Relaxed structures: Pm-3m ScRh3(110) on I-42d CuAlS2(101)

3 cells of ScRh3(110) on 2 of CuAlS2(101), with [1-10] along [010]; the film is strained by +0.3% and −4.1% in the plane and +1.1% along its normal. The learned potential PET-MAD placed the film on the substrate, for up to three pairs of terminations. DFT then relaxed up to 6 Å on each side of the interface, with the rest of the substrate held and the rest of the film rigid, and the same atoms of each slab alone.

The interface (16 Al, 16 Cu, 45 Rh, 32 S and 15 Sc atoms), relaxed in r2SCAN+rVV10:
124
Lattice="5.2772 0 0 0 11.7037 0 0 0 44.8" pbc="T T F"
S 3.625 3.98 6.801
S 0.986 9.832 6.801
Cu 5.18 2.683 7.411
Cu 2.542 8.535 7.411
Cu 4.951 5.254 8.039
Cu 2.312 11.106 8.039
S 1.429 1.525 8.34
S 4.068 7.377 8.34
Al 2.724 3.387 8.744
Al 0.085 9.239 8.744
S 1.389 5.112 9.457
S 4.028 10.964 9.457
Al 5.268 1.062 10.039
Al 2.629 6.914 10.039
S 3.947 2.801 10.596
S 1.308 8.653 10.596
Cu 5.276 4.571 11.2
Cu 2.637 10.423 11.2
S 1.284 0.474 11.795
S 3.923 6.326 11.795
Cu 2.639 2.234 12.384
Cu 0 8.086 12.384
S 1.319 4.01 13.004
S 3.958 9.862 13.004
Al 2.639 5.755 13.562
Al 0 11.607 13.562
S 3.993 1.663 14.15
S 1.354 7.515 14.15
Al 0 3.424 14.739
Al 2.639 9.276 14.739
S 3.958 5.169 15.297
S 1.319 11.02 15.297
Cu 2.639 1.093 15.917
Cu 0 6.945 15.917
S 1.284 2.853 16.506
S 3.923 8.705 16.506
Cu 2.639 4.614 17.094
Cu 0 10.466 17.094
S 3.958 0.538 17.714
S 1.319 6.39 17.714
Al 0 2.283 18.272
Al 2.639 8.134 18.272
S 3.993 4.043 18.861
S 1.354 9.895 18.861
Al 2.638 11.654 19.434
Al 0.048 5.771 19.494
S 1.351 1.717 19.999
S 3.966 7.519 19.991
Cu 5.166 9.355 20.541
Cu 2.662 3.481 20.668
S 3.942 11.155 21.209
S 1.277 5.198 21.306
Cu 5.22 1.275 21.695
Cu 2.667 6.964 21.812
S 1.4 8.858 22.163
S 3.89 2.908 22.536
Al 2.501 10.665 22.873
Al 5.231 4.633 23.174
S 4.245 6.664 23.472
S 1.122 0.618 23.712
Al 0.507 8.651 24.192
Al 4.293 1.617 24.513
S 1.681 5.093 24.713
S 3.523 9.339 24.779
Rh 2.771 11.456 25.183
Rh 0.095 10.911 25.305
Rh 2.837 7.05 25.4
Rh 0.163 3.544 25.587
Rh 2.841 3.376 25.691
Rh 0.193 6.858 25.689
Sc 1.407 1.389 26.899
Rh 4.203 9.022 26.912
Rh 4.101 1.337 26.967
Sc 1.541 9.106 26.95
Rh 4.087 5.193 27.114
Sc 1.501 5.212 27.304
Rh 0.159 11.034 28.302
Rh 2.818 11.088 28.279
Rh 2.785 3.204 28.444
Rh 0.187 7.191 28.425
Rh 2.815 7.193 28.405
Rh 0.149 3.222 28.45
Rh 1.482 1.264 29.748
Sc 4.128 1.262 29.77
Sc 4.128 5.219 29.763
Rh 1.494 9.143 29.765
Sc 4.12 9.136 29.762
Rh 1.491 5.21 29.872
Rh 0.171 3.256 31.164
Rh 2.809 3.257 31.164
Rh 0.171 7.157 31.164
Rh 2.809 7.159 31.164
Rh 0.171 11.059 31.164
Rh 2.809 11.06 31.164
Sc 1.49 1.306 32.556
Rh 4.128 1.306 32.556
Sc 1.49 5.207 32.556
Rh 4.128 5.207 32.556
Sc 1.49 9.108 32.556
Rh 4.128 9.108 32.556
Rh 0.175 3.256 33.932
Rh 2.805 3.256 33.931
Rh 0.175 7.157 33.932
Rh 2.805 7.157 33.931
Rh 0.175 11.058 33.932
Rh 2.805 11.059 33.931
Sc 4.128 1.307 35.291
Sc 4.128 5.208 35.291
Sc 4.128 9.109 35.291
Rh 1.49 1.304 35.364
Rh 1.49 5.205 35.364
Rh 1.49 9.106 35.364
Rh 0.16 3.257 36.712
Rh 2.823 3.255 36.714
Rh 0.16 7.158 36.712
Rh 2.823 7.156 36.714
Rh 0.16 11.059 36.712
Rh 2.823 11.057 36.714
Sc 1.496 1.306 38.041
Rh 4.134 1.304 37.989
Sc 1.496 5.207 38.041
Rh 4.134 5.205 37.989
Sc 1.496 9.108 38.041
Rh 4.134 9.106 37.989

The strained slab of Pm-3m ScRh3(110) alone (45 Rh and 15 Sc atoms), relaxed in r2SCAN+rVV10:
60
Lattice="5.2772 0 0 0 11.7037 0 0 0 25.6" pbc="T T F"
Rh 0.215 3.256 6.667
Rh 2.85 3.255 6.667
Rh 0.215 7.157 6.666
Rh 2.85 7.156 6.668
Rh 0.215 11.058 6.666
Rh 2.851 11.057 6.667
Rh 4.172 1.305 7.853
Rh 4.172 5.206 7.853
Rh 4.172 9.107 7.853
Sc 1.533 1.305 7.95
Sc 1.533 5.207 7.951
Sc 1.533 9.108 7.95
Rh 0.223 3.256 9.305
Rh 2.842 3.255 9.306
Rh 0.223 7.157 9.305
Rh 2.842 7.157 9.306
Rh 0.223 11.058 9.305
Rh 2.842 11.058 9.306
Rh 1.533 1.305 10.71
Sc 4.171 1.305 10.658
Rh 1.533 5.206 10.71
Sc 4.171 5.207 10.658
Rh 1.533 9.107 10.71
Sc 4.171 9.108 10.658
Rh 0.213 3.255 12.063
Rh 2.852 3.256 12.063
Rh 0.213 7.157 12.063
Rh 2.852 7.158 12.063
Rh 0.213 11.058 12.063
Rh 2.852 11.059 12.063
Sc 1.532 1.305 13.455
Rh 4.17 1.304 13.454
Sc 1.532 5.206 13.455
Rh 4.17 5.206 13.454
Sc 1.532 9.107 13.455
Rh 4.17 9.107 13.454
Rh 0.217 3.255 14.831
Rh 2.848 3.255 14.829
Rh 0.217 7.156 14.831
Rh 2.848 7.157 14.829
Rh 0.217 11.057 14.831
Rh 2.848 11.058 14.829
Sc 4.171 1.306 16.189
Sc 4.171 5.207 16.189
Sc 4.171 9.108 16.189
Rh 1.533 1.303 16.263
Rh 1.533 5.204 16.263
Rh 1.533 9.105 16.263
Rh 0.202 3.256 17.611
Rh 2.866 3.254 17.612
Rh 0.202 7.157 17.611
Rh 2.866 7.155 17.612
Rh 0.202 11.058 17.611
Rh 2.866 11.056 17.612
Sc 1.539 1.305 18.94
Rh 4.177 1.303 18.888
Sc 1.539 5.206 18.94
Rh 4.177 5.204 18.888
Sc 1.539 9.107 18.94
Rh 4.177 9.105 18.888

The interface (16 Al, 16 Cu, 45 Rh, 32 S and 15 Sc atoms), relaxed in r2SCAN+rVV10:
124
Lattice="5.2772 0 0 0 11.7037 0 0 0 44.8" pbc="T T F"
S 3.625 3.98 6.707
S 0.986 9.832 6.707
Cu 5.18 2.683 7.316
Cu 2.542 8.535 7.316
Cu 4.951 5.254 7.945
Cu 2.312 11.106 7.945
S 1.429 1.525 8.246
S 4.068 7.377 8.246
Al 2.724 3.387 8.649
Al 0.085 9.239 8.649
S 1.389 5.112 9.363
S 4.028 10.964 9.363
Al 5.268 1.062 9.944
Al 2.629 6.914 9.944
S 3.947 2.801 10.502
S 1.308 8.653 10.502
Cu 5.276 4.571 11.106
Cu 2.637 10.423 11.106
S 1.284 0.474 11.701
S 3.923 6.326 11.701
Cu 2.639 2.234 12.29
Cu 0 8.086 12.29
S 1.319 4.01 12.909
S 3.958 9.862 12.909
Al 2.639 5.755 13.467
Al 0 11.607 13.467
S 3.993 1.663 14.056
S 1.354 7.515 14.056
Al 0 3.424 14.645
Al 2.639 9.276 14.645
S 3.958 5.169 15.203
S 1.319 11.02 15.203
Cu 2.639 1.093 15.822
Cu 0 6.945 15.822
S 1.284 2.853 16.411
S 3.923 8.705 16.411
Cu 2.639 4.614 17
Cu 0 10.466 17
S 3.958 0.538 17.62
S 1.319 6.39 17.62
Al 0 2.283 18.177
Al 2.639 8.134 18.177
S 3.993 4.043 18.766
S 1.354 9.895 18.766
Al 5.264 5.819 19.326
Al 2.636 11.658 19.331
S 1.358 1.724 19.91
S 3.975 7.574 19.908
Cu 2.715 3.468 20.645
Cu 0.096 9.285 20.626
S 3.987 11.098 21.035
S 1.245 5.227 21.067
Cu 5.235 1.219 21.617
Cu 2.597 7.035 21.647
S 3.909 2.788 22.525
S 1.352 8.737 22.503
Al 5.036 4.73 22.721
Al 2.616 10.526 22.7
S 1.297 0.528 23.44
S 3.956 6.54 23.407
S 4.17 9.738 24.226
S 1.385 4.631 24.256
Al 2.924 1.764 24.532
Al 2.213 8.724 24.938
Rh 2.479 6.368 25.348
Rh 2.66 11.22 25.528
Sc 5.039 7.304 25.643
Sc 0.06 11.4 25.748
Sc 5.161 3.496 25.937
Rh 2.563 3.608 25.93
Rh 1.314 1.515 27.129
Rh 3.915 1.511 27.075
Rh 1.187 9.277 27.082
Rh 3.855 9.343 27.109
Rh 3.875 5.429 27.324
Rh 1.182 5.466 27.331
Sc 2.562 11.237 28.442
Sc 2.541 7.437 28.48
Rh 5.163 7.421 28.516
Rh 5.209 11.266 28.507
Sc 2.553 3.406 28.628
Rh 5.196 3.406 28.597
Rh 1.253 1.459 29.941
Rh 3.871 1.459 29.929
Rh 1.242 9.312 29.946
Rh 3.858 9.324 29.918
Rh 1.254 5.423 29.969
Rh 3.86 5.429 29.964
Rh 2.557 3.456 31.319
Sc 5.195 3.456 31.32
Rh 2.557 7.357 31.319
Sc 5.195 7.357 31.32
Rh 2.557 11.258 31.319
Sc 5.195 11.259 31.32
Rh 1.238 1.506 32.71
Rh 3.876 1.507 32.711
Rh 1.238 5.407 32.71
Rh 3.876 5.408 32.711
Rh 1.238 9.308 32.71
Rh 3.876 9.309 32.711
Sc 2.557 3.459 34.098
Rh 5.197 3.455 34.074
Sc 2.557 7.36 34.098
Rh 5.197 7.356 34.074
Sc 2.557 11.261 34.098
Rh 5.197 11.258 34.074
Rh 1.232 1.507 35.468
Rh 3.885 1.505 35.468
Rh 1.232 5.408 35.468
Rh 3.885 5.407 35.468
Rh 1.232 9.309 35.468
Rh 3.885 9.308 35.468
Sc 5.195 3.458 36.833
Sc 5.195 7.359 36.833
Sc 5.195 11.261 36.833
Rh 2.556 3.454 36.9
Rh 2.556 7.356 36.9
Rh 2.556 11.257 36.9
Rh 1.256 1.502 38.112
Rh 3.863 1.506 38.111
Rh 1.256 5.403 38.112
Rh 3.863 5.407 38.111
Rh 1.256 9.305 38.112
Rh 3.863 9.308 38.111

The strained slab of Pm-3m ScRh3(110) alone (45 Rh and 15 Sc atoms), relaxed in r2SCAN+rVV10:
60
Lattice="5.2772 0 0 0 11.7037 0 0 0 25.6" pbc="T T F"
Rh 2.548 3.491 6.716
Sc 5.187 3.491 6.68
Rh 2.548 7.392 6.716
Sc 5.187 7.392 6.68
Rh 2.548 11.293 6.716
Sc 5.187 11.294 6.68
Rh 1.239 1.54 7.963
Rh 3.856 1.54 7.964
Rh 1.239 5.441 7.963
Rh 3.856 5.441 7.964
Rh 1.239 9.343 7.963
Rh 3.856 9.343 7.964
Rh 5.186 3.491 9.347
Rh 5.186 7.392 9.347
Rh 5.186 11.293 9.347
Sc 2.547 3.491 9.402
Sc 2.547 7.393 9.402
Sc 2.547 11.294 9.402
Rh 1.223 1.54 10.772
Rh 3.87 1.54 10.772
Rh 1.223 5.441 10.772
Rh 3.87 5.442 10.772
Rh 1.223 9.343 10.772
Rh 3.87 9.343 10.772
Rh 2.546 3.491 12.148
Sc 5.185 3.491 12.148
Rh 2.546 7.392 12.148
Sc 5.185 7.392 12.148
Rh 2.546 11.293 12.148
Sc 5.185 11.293 12.148
Rh 1.228 1.54 13.539
Rh 3.866 1.542 13.539
Rh 1.228 5.442 13.539
Rh 3.866 5.443 13.539
Rh 1.228 9.343 13.539
Rh 3.866 9.344 13.539
Sc 2.547 3.494 14.926
Rh 5.186 3.49 14.902
Sc 2.547 7.395 14.926
Rh 5.186 7.391 14.902
Sc 2.547 11.296 14.926
Rh 5.186 11.292 14.902
Rh 1.222 1.542 16.297
Rh 3.875 1.54 16.296
Rh 1.222 5.443 16.297
Rh 3.875 5.442 16.296
Rh 1.222 9.344 16.297
Rh 3.875 9.343 16.296
Rh 2.546 3.489 17.728
Sc 5.185 3.493 17.661
Rh 2.546 7.39 17.728
Sc 5.185 7.394 17.661
Rh 2.546 11.292 17.728
Sc 5.185 11.296 17.661
Rh 1.246 1.537 18.94
Rh 3.852 1.541 18.939
Rh 1.246 5.438 18.94
Rh 3.852 5.442 18.939
Rh 1.246 9.339 18.94
Rh 3.852 9.343 18.939

The interface (16 Al, 16 Cu, 45 Rh, 32 S and 15 Sc atoms), relaxed in r2SCAN+rVV10:
124
Lattice="5.2772 0 0 0 11.7037 0 0 0 44.8" pbc="T T F"
S 1.328 1.626 6.666
S 3.966 7.478 6.666
S 1.307 5.178 7.598
S 3.946 11.03 7.598
Al 2.225 3.203 7.824
Al 4.864 9.055 7.824
Al 0.011 0.973 8.304
Al 2.65 6.825 8.304
S 4.05 2.791 9.007
S 1.412 8.643 9.007
Cu 0.157 4.574 9.466
Cu 2.795 10.426 9.466
S 1.29 0.417 10.12
S 3.929 6.269 10.12
Cu 2.597 2.208 10.67
Cu 5.235 8.059 10.67
S 1.332 4.004 11.347
S 3.97 9.855 11.347
Al 2.639 5.755 11.895
Al 0 11.607 11.895
S 3.993 1.663 12.483
S 1.354 7.515 12.483
Al 0 3.424 13.072
Al 2.639 9.276 13.072
S 3.958 5.169 13.63
S 1.319 11.02 13.63
Cu 2.639 1.093 14.25
Cu 0 6.945 14.25
S 1.284 2.853 14.838
S 3.923 8.705 14.838
Cu 2.639 4.614 15.427
Cu 0 10.466 15.427
S 3.958 0.538 16.047
S 1.319 6.39 16.047
Al 0 2.283 16.605
Al 2.639 8.134 16.605
S 3.993 4.043 17.194
S 1.354 9.895 17.194
Al 0 5.803 17.782
Al 2.639 11.655 17.782
S 1.319 1.696 18.34
S 3.958 7.548 18.34
Cu 2.639 3.472 18.96
Cu 0 9.324 18.96
S 1.314 5.24 19.507
S 3.924 11.086 19.578
Cu 2.617 7.013 20.115
Cu 0.07 1.109 20.206
S 3.971 2.89 20.695
S 1.317 8.78 20.766
Al 0.018 4.633 21.238
Al 2.626 10.532 21.355
S 4.021 6.42 21.815
S 1.359 0.535 22.036
Al 2.713 2.303 22.51
Al 5.215 8.229 22.459
S 1.432 4.137 22.92
S 3.879 9.919 23.14
Cu 2.922 5.657 23.638
S 4.386 1.889 23.966
Cu 0.165 11.559 24.148
Cu 5.019 4.144 24.509
S 0.758 7.894 24.513
Cu 3.007 7.992 24.529
Rh 0.971 2.028 25.629
Rh 1.28 5.993 25.734
Rh 3.879 10.046 25.741
Rh 1.288 9.86 25.763
Rh 3.899 5.978 25.89
Rh 3.511 2.18 25.969
Rh 2.463 0.146 27.03
Sc 5.136 0.19 27.114
Rh 2.505 4.137 27.128
Rh 2.543 7.958 27.147
Sc 5.154 8.01 27.101
Sc 5.183 4.035 27.218
Rh 1.205 2.106 28.489
Rh 1.172 6.045 28.533
Rh 1.172 9.928 28.509
Rh 3.832 9.945 28.474
Rh 3.849 2.112 28.597
Rh 3.842 6.026 28.564
Sc 2.496 0.159 29.861
Rh 5.143 0.168 29.913
Sc 2.491 4.075 29.879
Rh 5.146 4.068 29.936
Sc 2.494 7.993 29.878
Rh 5.127 7.991 29.905
Rh 1.187 2.125 31.287
Rh 3.826 2.124 31.286
Rh 1.187 6.026 31.287
Rh 3.826 6.025 31.286
Rh 1.187 9.928 31.287
Rh 3.826 9.926 31.286
Rh 2.506 0.173 32.678
Sc 5.144 0.173 32.678
Rh 2.506 4.074 32.678
Sc 5.144 4.075 32.678
Rh 2.506 7.976 32.678
Sc 5.144 7.976 32.678
Rh 1.183 2.124 34.053
Rh 3.829 2.124 34.054
Rh 1.183 6.025 34.053
Rh 3.829 6.025 34.054
Rh 1.183 9.926 34.053
Rh 3.829 9.926 34.054
Sc 2.506 0.175 35.413
Sc 2.506 4.076 35.413
Sc 2.506 7.977 35.413
Rh 5.145 0.172 35.487
Rh 5.145 4.073 35.487
Rh 5.145 7.974 35.487
Rh 1.201 2.123 36.836
Rh 3.815 2.124 36.835
Rh 1.201 6.024 36.836
Rh 3.815 6.026 36.835
Rh 1.201 9.925 36.836
Rh 3.815 9.927 36.835
Rh 2.512 0.172 38.111
Rh 2.512 4.073 38.111
Rh 2.512 7.974 38.111
Sc 5.151 0.174 38.164
Sc 5.151 4.075 38.164
Sc 5.151 7.976 38.164
